Relaxed surfaces of ZnWN2 (P63/mmc)

Miller indices refer to the conventional cell with roughly a = 2.9 Å, c = 10.9 Å. A slab's termination, or an adsorbate's site, needn't be the most stable one. Unless it was free, the lattice is the bulk crystal's, which may come from another functional.

A (0001) slab (4 N, 2 W and 2 Zn atoms), relaxed in r2SCAN with the first 4 atoms held:
8
Lattice="2.9036 0 0 -1.4518 2.5146 0 0 0 24.1138" pbc="T T F"
W 1.452 0.838 10.062
N 0 1.676 11.36
Zn 0 0 12.754
N 1.452 0.838 14.147
Zn 0 1.676 6.915
N 0 1.676 8.879
W 0 1.676 15.507
N 1.452 0.838 16.58
